Relaxed structures: Pm-3m TiIr3(110) on F-43m AlSb(110)

4 cells of TiIr3(110) on 3 of AlSb(110), with [001] along [1-1-2]; the film is strained by −1.7% and −1.7% in the plane and +1.1% along its normal. The learned potential PET-MAD placed the film on the substrate, for up to three pairs of terminations. DFT then relaxed up to 6 Å on each side of the interface, with the rest of the substrate held and the rest of the film rigid, and the same atoms of each slab alone.

The interface (33 Al, 60 Ir, 33 Sb and 20 Ti atoms), relaxed in r2SCAN+rVV10:
146
Lattice="4.3594 6.1652 0 -8.7189 6.1652 0 0 0 50.4" pbc="T T F"
Sb -2.184 1.735 7.196
Sb -6.543 7.9 7.196
Sb -2.184 7.9 7.196
Al -0.007 0.486 8.006
Al -4.366 6.652 8.006
Al -0.007 6.652 8.006
Al -2.177 3.056 9.524
Al -6.537 9.221 9.524
Al -2.177 9.221 9.524
Sb -4.357 4.606 9.662
Sb 0.002 4.606 9.662
Sb -4.357 10.772 9.662
Al -0.001 0.02 11.822
Sb -2.178 1.57 11.776
Al -4.36 6.186 11.822
Al -0.001 6.186 11.822
Sb -6.538 7.736 11.776
Sb -2.178 7.736 11.776
Al -2.18 3.083 13.979
Al 2.18 3.083 13.979
Sb -4.359 4.624 13.979
Sb 0 4.624 13.979
Al -2.18 9.248 13.979
Sb -4.359 10.789 13.979
Al 0 0 16.159
Sb -2.18 1.541 16.159
Al -4.359 6.165 16.159
Al 0 6.165 16.159
Sb -6.539 7.707 16.159
Sb -2.18 7.707 16.159
Al -2.18 3.083 18.338
Al 2.18 3.083 18.338
Sb -4.359 4.624 18.338
Sb 0 4.624 18.338
Al -2.18 9.248 18.338
Sb -4.359 10.789 18.338
Al 0 0 20.518
Sb -2.18 1.541 20.518
Al -4.359 6.165 20.518
Al 0 6.165 20.518
Sb -6.539 7.707 20.518
Sb -2.18 7.707 20.518
Al -2.18 3.083 22.698
Al 2.18 3.083 22.698
Sb -4.359 4.624 22.698
Sb 0 4.624 22.698
Al -2.18 9.248 22.698
Sb -4.359 10.789 22.698
Al 0.009 0.105 24.755
Sb -2.228 7.554 24.78
Sb -2.171 1.599 24.917
Al 0.027 6.169 24.888
Sb -6.526 7.749 24.874
Al -4.423 6.043 24.986
Sb -4.311 10.77 26.769
Al 2.106 3.354 26.89
Al -2.267 9.065 26.913
Al -1.978 3.136 27.12
Sb -4.388 4.373 27.186
Sb -0.018 4.955 27.252
Sb -6.399 7.708 28.802
Al -3.619 11.701 29.099
Sb -2.873 8.081 29.441
Sb -1.032 1.888 29.457
Al -5.084 4.954 29.733
Al -0.513 6.285 29.792
Ir 1.412 2.611 31.01
Ir -0.684 4.096 31.032
Ir -2.825 5.692 30.956
Ir 3.607 5.771 31.034
Ir -5.006 7.247 30.967
Ir -0.704 8.706 30.999
Ir -2.851 10.334 30.965
Ir 1.441 7.205 31.062
Ir -2.908 3.398 32.283
Ti 1.472 4.909 32.333
Ir -7.213 6.456 32.323
Ir -5.089 9.57 32.309
Ti -5.08 4.914 32.422
Ir -0.688 6.422 32.417
Ti -2.869 7.987 32.397
Ti -0.694 1.809 32.479
Ir 1.491 2.611 33.744
Ir -2.89 5.671 33.727
Ir 3.661 5.666 33.745
Ir -5.062 7.24 33.714
Ir -0.696 8.768 33.732
Ir -2.895 10.305 33.737
Ir -0.71 4.14 33.75
Ir 1.47 7.223 33.76
Ir -0.697 1.826 35.113
Ti -2.88 3.368 35.087
Ir -5.072 4.92 35.102
Ir 1.473 4.915 35.096
Ti -7.24 6.46 35.064
Ti -0.709 6.456 35.128
Ir -2.882 7.993 35.097
Ti -5.062 9.531 35.098
Ir 1.478 2.6 36.462
Ir -0.701 4.14 36.463
Ir -2.882 5.683 36.462
Ir 3.658 5.683 36.462
Ir -5.061 7.222 36.463
Ir 1.479 7.222 36.463
Ir -0.702 8.765 36.462
Ir -2.881 10.305 36.463
Ti -0.702 1.829 37.835
Ir -2.881 3.371 37.835
Ti -5.061 4.911 37.835
Ti 1.478 4.911 37.835
Ir -7.241 6.454 37.835
Ir -0.702 6.454 37.835
Ti -2.882 7.994 37.835
Ir -5.061 9.536 37.835
Ir 1.475 2.602 39.199
Ir -0.698 4.138 39.2
Ir -2.884 5.684 39.199
Ir 3.655 5.684 39.199
Ir -5.057 7.22 39.2
Ir 1.482 7.22 39.2
Ir -0.705 8.767 39.199
Ir -2.878 10.303 39.2
Ir -0.701 1.828 40.593
Ti -2.884 3.371 40.564
Ir -5.06 4.911 40.593
Ir 1.479 4.911 40.593
Ti -7.244 6.454 40.564
Ti -0.704 6.454 40.564
Ir -2.88 7.993 40.593
Ti -5.064 9.536 40.564
Ir 1.484 2.594 41.978
Ir -0.708 4.144 41.978
Ir -2.875 5.677 41.978
Ir 3.664 5.677 41.978
Ir -5.068 7.226 41.978
Ir 1.471 7.226 41.978
Ir -0.695 8.759 41.978
Ir -2.888 10.309 41.978
Ti -0.704 1.829 43.148
Ti -5.063 4.912 43.148
Ti 1.476 4.912 43.148
Ti -2.884 7.994 43.148
Ir -2.881 3.37 43.217
Ir -7.241 6.452 43.217
Ir -0.701 6.452 43.217
Ir -5.061 9.535 43.217

The strained slab of Pm-3m TiIr3(110) alone (60 Ir and 20 Ti atoms), relaxed in r2SCAN+rVV10:
80
Lattice="4.3594 6.1652 0 -8.7189 6.1652 0 0 0 25.6" pbc="T T F"
Ir 1.431 2.617 6.731
Ir -0.682 4.111 6.731
Ir -2.929 5.7 6.731
Ir 3.61 5.7 6.731
Ir -5.042 7.194 6.731
Ir 1.498 7.194 6.731
Ir -0.749 8.783 6.731
Ir -2.862 10.277 6.731
Ti -0.716 1.823 8.027
Ir -2.895 3.365 8.016
Ti -5.075 4.906 8.027
Ti 1.464 4.906 8.026
Ir -7.255 6.447 8.016
Ir -0.716 6.447 8.016
Ti -2.896 7.989 8.026
Ir -5.075 9.53 8.016
Ir 1.468 2.591 9.367
Ir -0.719 4.138 9.367
Ir -2.892 5.674 9.367
Ir 3.647 5.674 9.367
Ir -5.079 7.22 9.367
Ir 1.46 7.22 9.367
Ir -0.712 8.757 9.367
Ir -2.899 10.303 9.367
Ir -0.716 1.823 10.751
Ti -2.895 3.365 10.774
Ir -5.075 4.906 10.751
Ir 1.464 4.906 10.751
Ti -7.255 6.447 10.774
Ti -0.716 6.447 10.774
Ir -2.896 7.989 10.751
Ti -5.075 9.53 10.774
Ir 1.464 2.595 12.106
Ir -0.715 4.134 12.107
Ir -2.896 5.677 12.106
Ir 3.644 5.677 12.106
Ir -5.075 7.217 12.107
Ir 1.465 7.217 12.107
Ir -0.716 8.76 12.106
Ir -2.895 10.299 12.107
Ti -0.716 1.823 13.479
Ir -2.896 3.365 13.479
Ti -5.075 4.906 13.479
Ti 1.464 4.906 13.479
Ir -7.255 6.448 13.479
Ir -0.716 6.448 13.479
Ti -2.896 7.988 13.479
Ir -5.075 9.531 13.479
Ir 1.461 2.596 14.842
Ir -0.712 4.132 14.844
Ir -2.898 5.678 14.842
Ir 3.641 5.679 14.842
Ir -5.072 7.215 14.844
Ir 1.468 7.215 14.844
Ir -0.719 8.761 14.842
Ir -2.892 10.297 14.844
Ir -0.715 1.823 16.237
Ti -2.898 3.366 16.207
Ir -5.074 4.905 16.237
Ir 1.465 4.905 16.237
Ti -7.258 6.448 16.207
Ti -0.719 6.448 16.207
Ir -2.894 7.988 16.237
Ti -5.078 9.531 16.207
Ir 1.47 2.588 17.622
Ir -0.723 4.138 17.622
Ir -2.889 5.671 17.622
Ir 3.65 5.671 17.622
Ir -5.082 7.221 17.622
Ir 1.457 7.221 17.622
Ir -0.71 8.754 17.622
Ir -2.902 10.303 17.622
Ti -0.718 1.823 18.792
Ti -5.077 4.906 18.792
Ti 1.462 4.906 18.792
Ti -2.898 7.989 18.792
Ir -2.895 3.364 18.861
Ir -7.255 6.447 18.861
Ir -0.716 6.447 18.861
Ir -5.075 9.529 18.861

The interface (33 Al, 60 Ir, 33 Sb and 20 Ti atoms), relaxed in r2SCAN+rVV10:
146
Lattice="4.3594 6.1652 0 -8.7189 6.1652 0 0 0 50.4" pbc="T T F"
Sb -2.184 1.735 7.153
Sb -6.543 7.9 7.153
Sb -2.184 7.9 7.153
Al -0.007 0.486 7.963
Al -4.366 6.652 7.963
Al -0.007 6.652 7.963
Al -2.177 3.056 9.481
Al -6.537 9.221 9.481
Al -2.177 9.221 9.481
Sb -4.357 4.606 9.62
Sb 0.002 4.606 9.62
Sb -4.357 10.772 9.62
Sb -2.178 1.57 11.734
Sb -6.538 7.736 11.734
Sb -2.178 7.736 11.734
Al -0.001 0.02 11.779
Al -4.36 6.186 11.779
Al -0.001 6.186 11.779
Al -2.18 3.083 13.936
Al 2.18 3.083 13.936
Sb -4.359 4.624 13.936
Sb 0 4.624 13.936
Al -2.18 9.248 13.936
Sb -4.359 10.789 13.936
Al 0 0 16.116
Sb -2.18 1.541 16.116
Al -4.359 6.165 16.116
Al 0 6.165 16.116
Sb -6.539 7.707 16.116
Sb -2.18 7.707 16.116
Al -2.18 3.083 18.296
Al 2.18 3.083 18.296
Sb -4.359 4.624 18.296
Sb 0 4.624 18.296
Al -2.18 9.248 18.296
Sb -4.359 10.789 18.296
Al 0 0 20.475
Sb -2.18 1.541 20.475
Al -4.359 6.165 20.475
Al 0 6.165 20.475
Sb -6.539 7.707 20.475
Sb -2.18 7.707 20.475
Al -2.18 3.083 22.655
Al 2.18 3.083 22.655
Sb -4.359 4.624 22.655
Sb 0 4.624 22.655
Al -2.18 9.248 22.655
Sb -4.359 10.789 22.655
Al -4.367 6.27 24.708
Al -8.682 6.202 24.813
Sb 2.131 7.573 24.764
Sb -2.156 7.698 24.793
Sb -6.53 7.791 24.878
Al -0.045 6.015 24.979
Sb -4.354 4.554 26.675
Al -2.259 9.417 26.816
Al -2.256 2.916 26.913
Al -6.365 9.332 27.077
Sb -4.341 11.081 27.117
Sb -0.035 4.419 27.269
Sb -2.151 7.642 28.757
Al -3.638 5.454 28.983
Sb 1.513 7.999 29.407
Sb -5.521 8.211 29.461
Al 4.166 6.025 29.677
Al -1.025 5.161 29.757
Ir -2.938 4.088 30.904
Ir -0.62 7.284 30.911
Ir -7.246 7.165 31.064
Ir -5.051 10.242 31.085
Ti -0.64 2.501 31.221
Ti 1.558 5.628 31.192
Ti -2.89 8.735 31.238
Ti -5.093 5.658 31.305
Ir -0.672 4.868 32.305
Ir 1.516 3.313 32.41
Ir -2.817 6.392 32.4
Ir 3.672 6.395 32.44
Ir 1.487 7.973 32.413
Ir -0.674 9.505 32.41
Ir -2.894 11.029 32.397
Ir -5.043 7.946 32.481
Ir -0.686 2.577 33.773
Ti -2.853 4.109 33.838
Ir -5.04 5.631 33.813
Ir 1.472 5.636 33.773
Ti -0.684 7.17 33.824
Ir -2.854 8.716 33.806
Ti -7.23 7.185 33.867
Ti -5.053 10.267 33.874
Ir 1.493 7.957 35.149
Ir 1.496 3.327 35.166
Ir -0.694 4.876 35.155
Ir -2.857 6.408 35.166
Ir 3.671 6.411 35.168
Ir -5.044 7.953 35.169
Ir -0.674 9.487 35.162
Ir -2.869 11.035 35.17
Ti -0.683 2.556 36.544
Ir -2.863 4.098 36.544
Ti -5.043 5.638 36.544
Ti 1.497 5.638 36.544
Ir -7.222 7.181 36.544
Ir -0.683 7.181 36.544
Ti -2.863 8.721 36.544
Ir -5.042 10.264 36.544
Ir 1.497 3.326 37.917
Ir -0.683 4.869 37.916
Ir -2.862 6.408 37.917
Ir 3.677 6.408 37.917
Ir -5.043 7.951 37.916
Ir 1.497 7.951 37.916
Ir -0.682 9.491 37.917
Ir -2.863 11.034 37.916
Ir -0.682 2.556 39.271
Ti -2.864 4.099 39.286
Ir -5.042 5.639 39.271
Ir 1.498 5.639 39.271
Ti -7.223 7.182 39.286
Ti -0.684 7.182 39.286
Ir -2.862 8.721 39.271
Ti -5.044 10.264 39.286
Ir 1.494 3.328 40.647
Ir -0.682 4.865 40.645
Ir -2.865 6.411 40.647
Ir 3.674 6.411 40.647
Ir -5.041 7.948 40.645
Ir 1.498 7.948 40.645
Ir -0.685 9.493 40.647
Ir -2.861 11.031 40.645
Ti -0.681 2.56 42.013
Ir -2.862 4.098 42.034
Ti -5.04 5.643 42.013
Ti 1.499 5.643 42.013
Ir -7.221 7.181 42.034
Ir -0.682 7.181 42.034
Ti -2.86 8.725 42.013
Ir -5.041 10.263 42.034
Ir 1.473 3.345 43.282
Ir -0.654 4.848 43.282
Ir -2.887 6.428 43.282
Ir 3.653 6.428 43.282
Ir -5.013 7.93 43.282
Ir 1.526 7.93 43.282
Ir -0.707 9.511 43.282
Ir -2.834 11.013 43.282

The strained slab of Pm-3m TiIr3(110) alone (60 Ir and 20 Ti atoms), relaxed in r2SCAN+rVV10:
80
Lattice="4.3594 6.1652 0 -8.7189 6.1652 0 0 0 25.6" pbc="T T F"
Ti -0.703 2.553 6.805
Ir -2.883 4.094 6.754
Ti -5.063 5.635 6.805
Ti 1.476 5.635 6.805
Ir -7.243 7.176 6.754
Ir -0.703 7.176 6.754
Ti -2.883 8.718 6.805
Ir -5.063 10.259 6.754
Ir 1.489 3.314 7.963
Ir -0.716 4.874 7.963
Ir -2.87 6.397 7.963
Ir 3.669 6.397 7.963
Ir -5.076 7.956 7.963
Ir 1.464 7.956 7.963
Ir -0.69 9.479 7.963
Ir -2.896 11.039 7.963
Ir -0.703 2.553 9.347
Ir -5.063 5.635 9.347
Ir 1.477 5.635 9.347
Ir -2.883 8.718 9.347
Ti -2.883 4.094 9.426
Ti -7.242 7.176 9.426
Ti -0.703 7.176 9.426
Ti -5.063 10.259 9.426
Ir 1.477 3.323 10.751
Ir -0.704 4.865 10.751
Ir -2.882 6.405 10.751
Ir 3.657 6.405 10.751
Ir -5.063 7.947 10.751
Ir 1.476 7.947 10.751
Ir -0.703 9.488 10.751
Ir -2.883 11.03 10.751
Ti -0.703 2.552 12.122
Ir -2.883 4.094 12.122
Ti -5.063 5.635 12.122
Ti 1.477 5.635 12.122
Ir -7.242 7.177 12.122
Ir -0.703 7.177 12.122
Ti -2.883 8.717 12.122
Ir -5.062 10.259 12.122
Ir 1.477 3.322 13.495
Ir -0.703 4.865 13.494
Ir -2.882 6.404 13.495
Ir 3.657 6.404 13.495
Ir -5.063 7.947 13.494
Ir 1.477 7.947 13.494
Ir -0.702 9.487 13.495
Ir -2.883 11.03 13.494
Ir -0.702 2.552 14.85
Ir -5.062 5.635 14.85
Ir 1.478 5.635 14.85
Ir -2.882 8.717 14.85
Ti -2.884 4.095 14.864
Ti -7.243 7.178 14.864
Ti -0.704 7.178 14.864
Ti -5.064 10.26 14.864
Ir 1.474 3.324 16.225
Ir -0.702 4.862 16.224
Ir -2.885 6.407 16.225
Ir 3.654 6.407 16.225
Ir -5.061 7.944 16.224
Ir 1.478 7.944 16.224
Ir -0.705 9.489 16.225
Ir -2.881 11.027 16.224
Ti -0.701 2.556 17.591
Ir -2.882 4.094 17.612
Ti -5.06 5.639 17.591
Ti 1.479 5.639 17.591
Ir -7.241 7.177 17.612
Ir -0.702 7.177 17.612
Ti -2.88 8.721 17.591
Ir -5.061 10.259 17.612
Ir 1.453 3.341 18.861
Ir -0.674 4.843 18.86
Ir -2.907 6.424 18.861
Ir 3.633 6.424 18.861
Ir -5.033 7.926 18.86
Ir 1.506 7.926 18.86
Ir -0.727 9.507 18.861
Ir -2.854 11.009 18.86
